Relaxed structures from a DFT study of the aqueous equilibrium [Mn(H2O)6]²⁺ + C6H5O7³⁻ ⇌ [Mn(C6H5O7)(H2O)4]⁻ + 2 H2O; ligand, in any protonation state: citrate

They can include metastable forms and fragments. Learned potentials proposed many of the starting structures.

A dissolved species (6 C, 11 H, 1 Mn and 10 O atoms, charge -1, sextet), relaxed in B3LYP-D4 in a continuum of water:
28
pbc="F F F"
Mn -0.38 0.482 -1.464
O 0.137 0.68 0.678
C 0.422 -0.642 1.167
C 1.867 -1 0.796
C 2.276 -1.007 -0.682
O 3.376 -1.531 -0.961
O 1.521 -0.464 -1.559
C 0.256 -0.639 2.697
C -1.108 -0.129 3.18
O -1.668 0.776 2.475
O -1.581 -0.591 4.244
C -0.564 -1.668 0.516
O -1.196 -1.28 -0.522
O -0.659 -2.8 1.025
H 2.531 -0.274 1.295
H 2.113 -1.985 1.218
H 0.445 -1.64 3.101
H 1.019 0.036 3.12
O -2.26 1.691 -1.258
O 0.517 2.434 -2.076
O -1.06 -0.143 -3.486
H -2.176 2.474 -0.689
H -0.553 -0.867 -3.888
H 1.433 2.397 -2.397
H -3.003 1.19 -0.884
H 0.038 2.978 -2.721
H -1.097 0.55 -4.165
H -0.649 0.971 1.239

A dissolved species (6 C, 13 H, 1 Mn and 11 O atoms, charge -1, sextet), relaxed in B3LYP-D4 in a continuum of water:
31
pbc="F F F"
Mn -0.087 -1.445 0.475
O 0.879 3.314 -1.237
C 0.495 2.094 -0.612
C -0.915 1.708 -1.098
C -0.932 1.309 -2.572
O -0.351 2.08 -3.386
O -1.518 0.234 -2.905
C 0.516 2.37 0.913
C 0.518 1.113 1.774
O -0.486 0.326 1.684
O 1.517 0.87 2.495
C 1.532 0.969 -0.95
O 1.169 -0.237 -0.731
O 2.648 1.287 -1.396
H -1.55 2.601 -0.98
H -1.342 0.922 -0.473
H -0.372 2.973 1.158
H 1.415 2.959 1.138
O -1.472 -2.571 1.845
O 1.648 -1.787 1.918
O -1.715 -1.556 -0.997
O 0.622 -3.365 -0.44
H 0.635 3.205 -2.182
H -1.468 -2.268 2.768
H -1.335 -3.531 1.892
H 1.719 -0.898 2.35
H 1.443 -2.409 2.633
H -1.692 -0.862 -1.731
H -2.609 -1.521 -0.624
H -0.055 -3.926 -0.852
H 1.144 -3.96 0.122

A dissolved species (6 C, 15 H, 1 Mn and 12 O atoms, charge -1, sextet), relaxed in B3LYP-D4 in a continuum of water:
34
pbc="F F F"
Mn -1.026 1.773 0.312
O 1.423 -0.484 -0.867
C 0.598 -1.644 -0.753
C 0.824 -2.359 0.611
C 0.398 -1.523 1.817
O 1.268 -0.854 2.436
O -0.84 -1.522 2.109
C 0.957 -2.607 -1.908
C 2.449 -2.962 -2.005
O 2.76 -4.115 -2.387
O 3.289 -2.045 -1.727
C -0.893 -1.228 -0.88
O -1.182 0.011 -0.815
O -1.732 -2.134 -1.045
H 1.892 -2.606 0.69
H 0.245 -3.292 0.603
H 0.689 -2.119 -2.862
H 0.366 -3.526 -1.831
O 1.091 1.463 0.873
O -3.092 2.447 -0.254
O -0.84 3.777 1.342
O -0.333 2.819 -1.56
O -1.84 0.888 2.15
H 0.232 2.267 -2.124
H 1.339 0.779 0.188
H -1.471 -0.042 2.26
H -3.737 2.519 0.468
H -1.614 4.072 1.848
H 2.316 -0.842 -1.14
H -3.154 3.287 -0.737
H -1.616 1.364 2.965
H 0.163 3.644 -1.432
H -0.09 3.854 1.953
H 1.162 0.939 1.698

A dissolved species (6 C, 9 H, 1 Mn and 9 O atoms, charge -1, sextet), relaxed in B3LYP-D4 in a continuum of water:
25
pbc="F F F"
Mn 1.088 -1.238 0.756
O 0.653 0.593 -0.366
C -0.782 0.703 -0.377
C -1.239 1.299 0.963
C -0.862 0.595 2.272
O -1.461 0.957 3.303
O 0.064 -0.294 2.284
C -1.192 1.633 -1.532
C -0.626 1.22 -2.897
O 0.528 0.674 -2.899
O -1.295 1.467 -3.926
C -1.41 -0.717 -0.573
O -0.645 -1.717 -0.34
O -2.599 -0.802 -0.916
H -2.332 1.417 0.948
H -0.818 2.316 1.036
H -0.797 2.64 -1.313
H -2.284 1.713 -1.586
O 1.525 -3.224 1.537
O 3.166 -1.074 0.187
H 0.89 0.556 -1.351
H 0.791 -3.706 1.952
H 2.277 -3.322 2.144
H 3.511 -0.195 -0.042
H 3.85 -1.494 0.735

A dissolved species (6 C, 11 H, 1 Mn and 10 O atoms, charge -1, sextet), relaxed in B3LYP-D4 in a continuum of water:
28
pbc="F F F"
Mn -0.7 -0.364 1.435
O -0.571 0.024 -0.74
C 0.824 0.161 -1.061
C 0.944 0.939 -2.383
C 0.223 2.294 -2.379
O -0.846 2.376 -1.685
O 0.69 3.228 -3.071
C 1.429 -1.24 -1.218
C 1.376 -2.211 -0.031
O 0.607 -1.97 0.962
O 2.085 -3.237 -0.11
C 1.556 0.929 0.089
O 2.693 1.384 -0.137
O 0.943 1.019 1.203
H 1.998 1.078 -2.649
H 0.48 0.331 -3.178
H 0.905 -1.741 -2.049
H 2.48 -1.145 -1.526
O -2.095 1.356 1.782
O -2.558 -1.608 1.288
O -0.554 -0.72 3.618
H -0.957 0.92 -0.997
H -3.046 1.16 1.756
H -1.969 2.094 1.163
H -2.405 -2.567 1.302
H -3.085 -1.449 0.488
H -0.736 0.042 4.192
H 0.288 -1.084 3.936

A dissolved species (6 C, 15 H, 1 Mn and 12 O atoms, charge -1, sextet), relaxed in B3LYP-D4 in a continuum of water:
34
pbc="F F F"
Mn -1.048 1.742 0.454
O 1.248 -0.247 -0.753
C 0.547 -1.497 -0.715
C 0.88 -2.277 0.588
C 0.429 -1.571 1.869
O 1.295 -1.002 2.587
O -0.816 -1.571 2.124
C 0.979 -2.325 -1.946
C 2.498 -2.486 -2.109
O 2.936 -3.564 -2.575
O 3.228 -1.488 -1.796
C -0.982 -1.239 -0.784
O -1.41 -0.058 -0.585
O -1.718 -2.214 -1.035
H 1.965 -2.445 0.62
H 0.377 -3.253 0.529
H 0.621 -1.811 -2.854
H 0.508 -3.314 -1.92
O 1.011 1.473 1.28
O -3.065 2.433 -0.216
O -0.895 3.862 1.135
O 0.073 2.204 -1.472
O -1.78 0.882 2.354
H 0.571 1.358 -1.538
H 1.33 0.854 0.576
H -2.745 0.839 2.441
H -3.124 3.311 -0.626
H -0.208 4.037 1.799
H 2.159 -0.49 -1.104
H -3.501 1.829 -0.839
H -1.46 -0.069 2.384
H 0.747 2.9 -1.426
H -1.697 4.289 1.476
H 1.046 0.907 2.077

A dissolved species (6 C, 13 H, 1 Mn and 11 O atoms, charge -1, sextet), relaxed in B3LYP-D4 in a continuum of water:
31
pbc="F F F"
Mn -0.067 -1.98 0.181
O -1.024 1.259 0.82
C -0.172 1.697 -0.24
C 1.334 1.622 0.175
C 1.875 0.202 0.204
O 1.367 -0.608 1.054
O 2.737 -0.147 -0.642
C -0.536 3.155 -0.583
C -0.499 4.116 0.615
O -0.897 3.667 1.739
O -0.118 5.296 0.42
C -0.391 0.763 -1.464
O -0.65 -0.463 -1.223
O -0.261 1.238 -2.608
H 1.926 2.219 -0.53
H 1.423 2.067 1.177
H -1.57 3.172 -0.968
H 0.117 3.534 -1.377
O -1.483 -3.361 -0.841
O 1.694 -2.629 -1.065
O -1.544 -1.205 1.643
O 0.399 -3.631 1.607
H -1.79 -3.072 -1.716
H -2.468 -1.436 1.462
H -0.35 -4.046 2.065
H 1.505 -2.767 -2.007
H -1.096 2.054 1.422
H 0.923 -4.367 1.252
H 2.271 -1.823 -1.024
H -1.204 -4.284 -0.957
H -1.45 -0.242 1.407

A dissolved species (6 C, 9 H, 1 Mn and 9 O atoms, charge -1, sextet), relaxed in B3LYP-D4 in a continuum of water:
25
pbc="F F F"
Mn 1.185 -1.253 -0.563
O 0.569 0.527 0.557
C -0.82 0.721 0.235
C -1.455 1.604 1.322
C -1.25 1.083 2.751
O -2.136 1.305 3.607
O -0.152 0.476 2.989
C -0.915 1.421 -1.129
C -0.268 0.774 -2.36
O 0.594 -0.167 -2.218
O -0.588 1.231 -3.474
C -1.536 -0.669 0.175
O -0.782 -1.697 0.056
O -2.776 -0.705 0.22
H -2.524 1.742 1.122
H -0.979 2.598 1.273
H -0.442 2.412 -1.027
H -1.973 1.606 -1.364
O 1.668 -3.259 -1.262
O 3.125 -1.167 0.387
H 0.563 0.421 1.564
H 1.022 -3.69 -1.847
H 2.534 -3.411 -1.674
H 3.446 -0.301 0.687
H 3.887 -1.603 -0.028

A dissolved species with 12 outer waters (6 C, 35 H, 1 Mn and 22 O atoms, charge -1, sextet), relaxed in B3LYP-D4 in a continuum of water:
64
pbc="F F F"
Mn -0.692 0.682 -0.56
O -0.137 0.756 1.617
C 0.129 -0.572 2.095
C 1.564 -0.959 1.705
C 1.884 -1.03 0.216
O 2.799 -1.813 -0.151
O 1.266 -0.28 -0.604
C -0.021 -0.584 3.626
C -1.378 -0.068 4.109
O -1.833 0.97 3.512
O -1.965 -0.647 5.05
C -0.851 -1.578 1.416
O -1.408 -1.178 0.343
O -0.997 -2.711 1.911
H 2.246 -0.206 2.134
H 1.816 -1.922 2.167
H 0.167 -1.589 4.017
H 0.748 0.088 4.043
O -2.833 1.302 -0.54
O -0.032 2.794 -0.91
O -0.786 0.446 -2.747
H -3.27 1.137 0.34
H -0.508 -0.45 -3.066
H 0.377 2.84 -1.81
H -3.316 0.723 -1.19
H -0.832 3.378 -0.936
H -0.169 1.089 -3.161
H -0.86 1.103 2.226
O 2.511 -2.533 -2.763
H 2.658 -2.234 -1.828
H 3.061 -1.941 -3.299
O 4.101 2.096 -0.049
H 3.276 2.352 0.438
H 4.618 2.912 -0.119
O -1.791 -3.41 4.528
H -1.868 -2.495 4.875
H -1.469 -3.255 3.615
O 1.764 2.789 1.194
H 1.196 2.999 0.42
H 1.296 2.013 1.564
O -3.972 0.802 1.849
H -3.261 0.871 2.532
H -4.65 1.439 2.121
O -4.028 -0.422 -2.256
H -3.425 -1.209 -2.182
H -3.94 -0.124 -3.174
O 3.053 0.927 -2.33
H 3.505 1.409 -1.597
H 2.409 0.362 -1.845
O -0.078 -2.074 -3.454
H 0.866 -2.26 -3.202
H -0.156 -2.323 -4.387
O 4.23 -3.357 1.6
H 3.709 -2.797 0.974
H 4.908 -3.776 1.05
O -2.473 3.988 -0.877
H -2.782 3.051 -0.821
H -2.784 4.309 -1.737
O -2.33 -2.531 -1.822
H -2.011 -2.165 -0.962
H -1.549 -2.46 -2.411
O 1.076 2.4 -3.35
H 1.912 1.932 -3.068
H 1.31 2.99 -4.081

A dissolved species with 12 outer waters (6 C, 35 H, 1 Mn and 22 O atoms, charge -1, sextet), relaxed in B3LYP-D4 in a continuum of water:
64
pbc="F F F"
Mn 0.202 0.458 -1.599
O 0.65 0.942 0.526
C 1.11 -0.244 1.196
C 2.599 -0.441 0.89
C 3.047 -0.604 -0.562
O 4.172 -1.107 -0.766
O 2.302 -0.185 -1.518
C 0.903 -0.052 2.707
C -0.55 0.223 3.089
O -1.279 0.823 2.232
O -0.959 -0.135 4.221
C 0.288 -1.464 0.679
O -0.228 -1.348 -0.479
O 0.19 -2.471 1.406
H 3.141 0.439 1.276
H 2.967 -1.307 1.458
H 1.275 -0.923 3.259
H 1.498 0.82 3.026
O -1.834 1.328 -1.571
O 0.819 2.42 -2.498
O -0.232 -0.421 -3.574
H -1.933 2.001 -0.846
H 0.597 -0.841 -3.919
H 1.721 2.329 -2.897
H -2.585 0.689 -1.444
H 0.184 2.6 -3.229
H -0.488 0.271 -4.208
H -0.212 1.141 0.987
O -3.832 -0.42 -1.107
H -3.819 -0.48 -0.112
H -4.732 -0.16 -1.353
O 5.814 -1.907 1.277
H 5.219 -1.618 0.541
H 6.652 -2.126 0.845
O 2.192 -1.574 -3.92
H 2.806 -1.204 -4.572
H 2.422 -1.132 -3.071
O 0.554 -1.641 5.931
H 0.016 -1.094 5.306
H -0.046 -1.837 6.665
O 0.744 3.761 -0.045
H 0.77 3.45 -0.977
H 1.053 2.975 0.441
O -1.383 2.305 -4.13
H -1.931 3.024 -4.477
H -1.79 2.045 -3.271
O 3.352 1.767 -3.202
H 3.485 1.438 -4.104
H 3.155 0.967 -2.666
O -3.519 -0.691 1.558
H -3.154 -1.611 1.537
H -2.742 -0.12 1.757
O -2.498 -3.254 1.3
H -2.593 -3.258 0.321
H -1.536 -3.087 1.417
O -2.353 -2.782 -1.487
H -1.517 -2.355 -1.188
H -2.984 -2.031 -1.505
O -1.931 3.114 0.481
H -1.866 2.509 1.243
H -1.01 3.443 0.352
O -3.716 -0.466 4.442
H -2.744 -0.299 4.439
H -3.906 -0.59 3.491

A dissolved species with 12 outer waters (6 C, 37 H, 1 Mn and 23 O atoms, charge -1, sextet), relaxed in B3LYP-D4 in a continuum of water:
67
pbc="F F F"
Mn -0.716 -0.627 1.019
O 1.141 3.921 -0.785
C 0.516 2.794 -0.185
C -0.952 2.709 -0.672
C -1.028 2.349 -2.151
O -0.449 3.134 -2.965
O -1.62 1.291 -2.501
C 0.619 3.05 1.335
C 0.288 1.889 2.259
O -0.856 1.33 2.149
O 1.143 1.522 3.105
C 1.28 1.49 -0.576
O 0.846 0.383 -0.11
O 2.268 1.58 -1.328
H -1.392 3.708 -0.527
H -1.517 1.998 -0.067
H -0.067 3.877 1.579
H 1.644 3.384 1.545
O -2.435 -1.373 2.271
O 0.73 -1.167 2.635
O -2.259 -0.327 -0.473
O -0.237 -2.668 0.273
H 0.904 3.904 -1.732
H -2.348 -0.984 3.173
H -2.373 -2.347 2.37
H 0.924 -0.337 3.119
H 0.426 -1.841 3.291
H -2.055 0.234 -1.269
H -2.714 -1.146 -0.787
H -0.399 -2.844 -0.689
H 0.688 -2.978 0.471
O -1.914 0.234 4.434
H -1.208 -0.109 5.003
H -1.443 0.697 3.698
O 2.27 -3.48 0.861
H 2.28 -3.687 1.807
H 2.709 -2.589 0.785
O -0.837 -3.061 -2.323
H -0.617 -2.248 -2.865
H -0.499 -3.823 -2.815
O -0.176 -3.173 4.245
H 0.523 -3.802 4.479
H -0.716 -3.63 3.559
O 3.733 0.89 2.392
H 2.828 1.184 2.655
H 4.141 0.578 3.213
O -0.328 -0.856 -3.717
H 0.619 -0.572 -3.695
H -0.814 -0.088 -3.342
O -1.705 -4.025 2.122
H -2.135 -4.853 1.862
H -1.193 -3.704 1.339
O 3.229 -1.008 0.409
H 2.383 -0.612 0.104
H 3.486 -0.42 1.156
O 0.953 2.265 -5.116
H 0.36 2.562 -4.379
H 0.359 1.866 -5.768
O -1.024 5.846 -2.885
H -1.529 6.008 -3.695
H -0.826 4.882 -2.905
O 2.219 0.203 -3.729
H 1.869 0.944 -4.277
H 2.307 0.597 -2.832
O -3.353 -2.694 -1.309
H -2.501 -2.972 -1.721
H -3.449 -3.26 -0.528

A dissolved species with 12 outer waters (6 C, 37 H, 1 Mn and 23 O atoms, charge -1, sextet), relaxed in B3LYP-D4 in a continuum of water:
67
pbc="F F F"
Mn -0.828 -0.788 1.009
O 0.737 3.984 -0.532
C 0.171 2.814 0.041
C -1.286 2.66 -0.44
C -1.35 2.306 -1.918
O -0.778 3.104 -2.717
O -1.928 1.237 -2.275
C 0.228 3.021 1.577
C 0.092 1.751 2.403
O -1.009 1.096 2.351
O 1.075 1.359 3.078
C 1.015 1.558 -0.343
O 0.498 0.422 -0.15
O 2.173 1.726 -0.803
H -1.779 3.632 -0.285
H -1.806 1.918 0.162
H -0.584 3.713 1.852
H 1.189 3.493 1.816
O -2.287 -1.806 2.345
O 0.88 -1.282 2.4
O -2.586 -0.423 -0.272
O -0.294 -2.66 -0.032
H 0.464 3.985 -1.472
H -2.169 -1.463 3.263
H -2.083 -2.766 2.368
H 1.075 -0.446 2.883
H 0.694 -1.987 3.073
H -2.381 0.183 -1.039
H -3.201 0.083 0.305
H -0.639 -2.76 -0.963
H 0.697 -2.728 -0.056
O -0.719 -0.67 -3.885
H -1.064 0.062 -3.324
H 0.259 -0.68 -3.771
O 3.585 1.59 1.826
H 2.731 1.556 2.31
H 3.313 1.664 0.894
O 2.07 -0.86 -3.693
H 2.437 -1.303 -4.473
H 2.324 0.097 -3.783
O -1.768 -0.328 4.584
H -1.397 0.255 3.878
H -0.995 -0.652 5.07
O 2.369 -2.576 0.423
H 2.054 -2.063 1.198
H 2.784 -1.901 -0.172
O -1.309 -2.927 -2.495
H -2.273 -2.989 -2.423
H -1.142 -2.099 -3.022
O -1.215 -4.313 1.94
H -0.868 -3.892 1.116
H -1.593 -5.167 1.685
O 0.305 -3.369 4.024
H -0.204 -3.866 3.341
H 1.087 -3.912 4.204
O 3.46 -0.71 -1.254
H 3.034 0.151 -1.031
H 3.061 -0.932 -2.122
O 2.557 1.8 -3.656
H 2.355 1.911 -2.705
H 1.727 2.034 -4.138
O 0.173 2.182 -5.034
H -0.124 1.26 -5.101
H -0.287 2.522 -4.218
O -3.742 1.199 1.725
H -2.814 1.31 2.029
H -4.168 0.68 2.424
